Relaxed crystal structures

Ag2WSe4 (I-42m), relaxed in rev-vdW-DF2:
{"group": "I-42m", "cell": {"a": 5.982, "c": 10.444}, "sites": [["Ag", "4c", 0, 0.5, 0], ["W", "2a", 0, 0, 0], ["Se", "8i", 0.2189, 0.2189, 0.1452]]}

Ag2WS4 (I-42m), relaxed in rev-vdW-DF2:
{"group": "I-42m", "cell": {"a": 5.89, "c": 9.757}, "sites": [["Ag", "4c", 0, 0.5, 0], ["W", "2a", 0, 0, 0], ["S", "8i", 0.2126, 0.2126, 0.1427]]}

Cu2WSe4 (I-42m), relaxed in rev-vdW-DF2:
{"group": "I-42m", "cell": {"a": 5.543, "c": 10.782}, "sites": [["Cu", "4c", 0, 0.5, 0], ["W", "2a", 0, 0, 0], ["Se", "8i", 0.2428, 0.2428, 0.1329]]}

NaAgWSe4 (I222), relaxed in rev-vdW-DF2:
{"group": "I222", "cell": {"a": 6.041, "b": 7.37, "c": 8.932}, "sites": [["W", "2a", 0, 0, 0], ["Ag", "2b", 0.5, 0, 0], ["Na", "2d", 0, 0.5, 0], ["Se", "8k", 0.2133, 0.1872, 0.1595]]}

AgSeF5 (P4), relaxed in rev-vdW-DF2:
{"group": "P4", "cell": {"a": 5.758, "c": 4.578}, "sites": [["Se", "1a", 0, 0, 0], ["F", "1a", 0, 0, 0.3834], ["F", "4d", 0.2908, 0.1534, 0.0314], ["Ag", "1b", 0.5, 0.5, 0.0632]]}

AgSeF5 (Fmm2), relaxed in rev-vdW-DF2:
{"group": "Fmm2", "cell": {"a": 6.669, "b": 10.693, "c": 7.188}, "sites": [["Se", "4a", 0, 0, 0], ["F", "4a", 0, 0, 0.2472], ["Ag", "4a", 0, 0, 0.6011], ["F", "16e", 0.2031, 0.1203, 0.0259]]}

Ag2SeO4 (P31m), relaxed in rev-vdW-DF2:
{"group": "P31m", "cell": {"a": 6.001, "c": 4.952}, "sites": [["Se", "1a", 0, 0, 0.127], ["O", "1a", 0, 0, 0.4559], ["O", "3c", 0.2627, 0, -0.0049], ["Ag", "2b", "1/3", "2/3", 0.0156]]}

Ag2SeO3 (P31m), relaxed in rev-vdW-DF2:
{"group": "P31m", "cell": {"a": 5.956, "c": 3.398}, "sites": [["Se", "1a", 0, 0, 0.222], ["O", "3c", 0.2595, 0, -0.0205], ["Ag", "2b", "1/3", "2/3", 0.0354]]}

Ag2SeO3 (P3), relaxed in rev-vdW-DF2:
{"group": "P3", "cell": {"a": 5.557, "c": 3.469}, "sites": [["Se", "1a", 0, 0, 0.233], ["O", "3d", 0.3086, 0.0578, 0.0156], ["Ag", "1c", "2/3", "1/3", 0.5174], ["Ag", "1b", "1/3", "2/3", -0.0621]]}

Ag2SeO3 (Cm), relaxed in rev-vdW-DF2:
{"group": "Cm", "cell": {"a": 6.043, "b": 9.454, "c": 3.665, "beta": 114.97}, "sites": [["Ag", "4b", 0, 0.1482, 0], ["Se", "2a", 0.4555, 0, 0.6861], ["O", "2a", 0.7235, 0, 0.1279], ["O", "4b", 0.292, 0.1435, -0.2474]]}

WSe2 (P63/mmc), relaxed in rev-vdW-DF2:
{"group": "P6_3/mmc", "cell": {"a": 3.301, "c": 13.098}, "sites": [["W", "2c", "1/3", "2/3", 0.25], ["Se", "4f", "1/3", "2/3", 0.6213]]}

Ag2SeO3 (P31m), relaxed in r2SCAN+rVV10:
{"group": "P31m", "cell": {"a": 5.909, "c": 3.358}, "sites": [["Se", "1a", 0, 0, 0.222], ["O", "3c", 0.2585, 0, -0.0162], ["Ag", "2b", "1/3", "2/3", 0.0441]]}
